Relaxed structures from a DFT study of a free-standing (112) film of 8 cation layers cut from tetragonal (P42/nmc) ZrO2; indexed on a 3.6 × 3.6 × 5.2 Å cell, with 1 × (O replaced by NH) on each face per 37 Å² cell

They can include metastable forms, forms that only their symmetry keeps from distorting, and reference structures, such as a clean host or a free molecule. Many lattices were held, and may come from another functional. Learned potentials proposed many of the starting structures, and made any amorphous part.

A film (2 H, 2 N, 30 O and 16 Zr atoms), relaxed in r2SCAN+rVV10:
50
Lattice="5.0837 0 0 0 7.2749 0 0 0 29" pbc="T T F"
H 4.094 5.756 7.001
N 3.16 5.761 7.416
O 1.015 1.99 7.933
O 3.444 2.327 8.191
Zr 2.215 0.324 8.295
Zr 2.302 4.059 8.288
O 0.926 5.94 8.377
Zr 4.854 2.176 9.612
O 3.63 0.182 9.758
O 0.998 3.839 9.918
O 3.537 4.3 9.961
O 1.103 0.582 10.145
Zr 4.994 5.846 10.083
O 3.871 2.105 11.525
O 1.268 5.746 11.62
Zr 2.507 0.503 11.798
Zr 2.475 4.05 11.81
O 3.792 6.075 11.962
O 1.413 2.366 12.123
O 1.214 0.273 13.449
O 3.774 3.933 13.399
Zr 5.035 2.28 13.571
Zr 5.046 5.941 13.606
O 3.731 0.679 13.734
O 1.224 4.304 13.765
O 3.766 5.787 15.237
O 1.19 2.138 15.268
Zr 2.494 0.534 15.435
Zr 2.504 4.149 15.394
O 3.757 2.542 15.555
O 1.234 6.156 15.604
O 3.958 0.449 16.881
O 1.253 4.016 17.042
Zr 5.052 2.315 17.204
Zr 5.019 6.039 17.193
O 3.813 4.343 17.385
O 1.335 0.713 17.475
O 3.651 2.233 18.86
Zr 2.454 4.244 18.924
O 1.001 5.795 19.04
O 3.547 6.25 19.085
O 1.094 2.633 19.244
Zr 2.321 0.639 19.386
O 3.475 4.149 20.626
Zr 4.766 2.495 20.708
Zr 4.85 6.041 20.715
O 0.92 0.489 20.813
O 3.575 0.816 21.066
N 0.628 4.334 21.58
H 1.559 4.34 21.999

A film (2 H, 2 N, 30 O and 16 Zr atoms), relaxed in r2SCAN+rVV10:
50
Lattice="5.0837 0 0 0 7.2749 0 0 0 29" pbc="T T F"
H 0.914 2.113 7.002
N 1.847 2.119 7.417
O 3.996 5.619 7.928
O 1.567 5.958 8.189
Zr 2.708 0.416 8.286
Zr 2.795 3.954 8.291
O 4.084 2.297 8.373
Zr 0.154 5.809 9.606
O 1.382 3.813 9.758
O 4.016 0.196 9.909
O 1.476 0.656 9.961
Zr 0.017 2.199 10.079
O 3.907 4.214 10.139
O 1.131 5.733 11.527
O 3.737 2.1 11.607
Zr 2.528 0.415 11.821
Zr 2.503 4.125 11.783
O 1.218 2.428 11.965
O 3.591 5.999 12.113
O 1.226 0.291 13.41
O 3.804 3.899 13.424
Zr 5.059 5.919 13.539
Zr 5.056 2.277 13.627
O 1.282 4.306 13.738
O 3.775 0.664 13.757
O 3.846 5.773 15.243
O 1.258 2.131 15.262
Zr 2.567 4.159 15.374
Zr 2.563 0.517 15.462
O 3.82 2.538 15.577
O 1.312 6.146 15.591
O 4.032 0.438 16.889
O 1.321 4.01 17.037
Zr 0.037 2.313 17.217
Zr 0.01 6.021 17.18
O 3.885 4.337 17.393
O 1.409 0.706 17.473
O 3.717 2.225 18.862
Zr 2.522 4.24 18.923
O 1.064 5.785 19.038
O 3.607 6.242 19.091
O 1.159 2.626 19.243
Zr 2.387 0.631 19.392
O 3.539 4.14 20.628
Zr 4.83 2.488 20.711
Zr 4.915 6.029 20.714
O 0.98 0.481 20.813
O 3.635 0.814 21.07
N 0.692 4.324 21.583
H 1.625 4.331 21.998

A film (2 H, 2 N, 30 O and 16 Zr atoms), relaxed in r2SCAN+rVV10:
50
Lattice="5.0837 0 0 0 7.2749 0 0 0 29" pbc="T T F"
H 0.324 2.043 7.007
O 3.165 5.748 7.533
N 1.056 2.053 7.717
Zr 2.271 0.255 8.262
O 3.463 2.287 8.263
Zr 2.312 4.075 8.264
O 0.906 5.912 8.355
Zr 4.892 2.177 9.636
O 3.68 0.146 9.759
O 1.086 3.802 9.927
O 3.601 4.295 9.947
O 1.181 0.607 10.082
Zr 5.027 5.836 10.072
O 3.903 2.093 11.522
O 1.316 5.755 11.591
Zr 2.542 0.484 11.783
Zr 2.514 4.041 11.791
O 3.827 6.055 11.966
O 1.449 2.347 12.115
O 1.258 0.252 13.442
O 3.815 3.915 13.391
Zr 5.073 2.267 13.562
Zr 5.081 5.927 13.603
O 3.773 0.664 13.724
O 1.269 4.296 13.743
O 3.801 5.772 15.228
O 1.229 2.125 15.256
Zr 2.531 0.517 15.42
Zr 2.541 4.132 15.382
O 3.793 2.525 15.547
O 1.27 6.139 15.596
O 3.996 0.432 16.868
O 1.289 3.998 17.03
Zr 0.004 2.296 17.195
Zr 5.055 6.022 17.185
O 3.849 4.327 17.373
O 1.372 0.696 17.465
O 3.685 2.217 18.848
Zr 2.49 4.226 18.909
O 1.034 5.773 19.032
O 3.58 6.235 19.075
O 1.128 2.616 19.234
Zr 2.354 0.624 19.379
O 3.507 4.134 20.615
Zr 4.797 2.477 20.698
Zr 4.883 6.018 20.706
O 0.946 0.471 20.801
O 3.601 0.807 21.059
N 0.658 4.313 21.576
H 1.59 4.32 21.993

A film (2 H, 2 N, 30 O and 16 Zr atoms), relaxed in r2SCAN+rVV10:
50
Lattice="5.0837 0 0 0 7.2749 0 0 0 28.8" pbc="T T F"
H 4.653 5.762 6.984
N 3.87 5.755 7.631
O 1.042 1.418 7.84
O 1.409 5.851 8.072
Zr 2.663 4.112 8.243
Zr 2.584 0.254 8.28
O 3.541 2.248 8.357
O 0.859 3.759 9.201
Zr 0.142 1.918 9.621
Zr 0.105 5.724 9.631
O 3.912 0.136 9.925
O 3.387 4.578 10.015
O 1.394 0.223 10.057
O 3.929 2.283 11.426
O 0.83 5.139 11.492
O 1.392 2.384 11.582
Zr 2.68 0.578 11.738
Zr 2.648 4.043 11.896
O 3.374 6.019 12.328
O 0.827 0.251 12.801
Zr 0.121 2.203 13.282
Zr 0.124 5.724 13.411
O 3.926 3.88 13.587
O 3.368 1.136 13.664
O 1.387 4.004 13.697
O 0.826 1.651 15.139
O 3.928 6.059 15.106
O 1.383 6.183 15.216
Zr 2.665 4.34 15.393
Zr 2.664 0.584 15.521
O 3.367 2.537 16.004
O 0.832 4.045 16.477
Zr 0.105 6.019 16.908
Zr 0.139 2.21 17.064
O 3.934 0.405 17.222
O 3.371 4.925 17.311
O 1.388 0.504 17.377
O 3.936 2.566 18.748
O 0.845 5.488 18.79
O 1.371 2.654 18.877
Zr 2.685 0.873 19.181
Zr 2.648 4.343 19.176
O 3.403 6.306 19.601
O 1.006 0.543 20.449
Zr 0.044 2.535 20.522
Zr 0.121 5.957 20.561
O 3.952 4.214 20.734
O 3.591 1.365 20.963
N 1.33 4.31 21.168
H 2.112 4.301 21.816
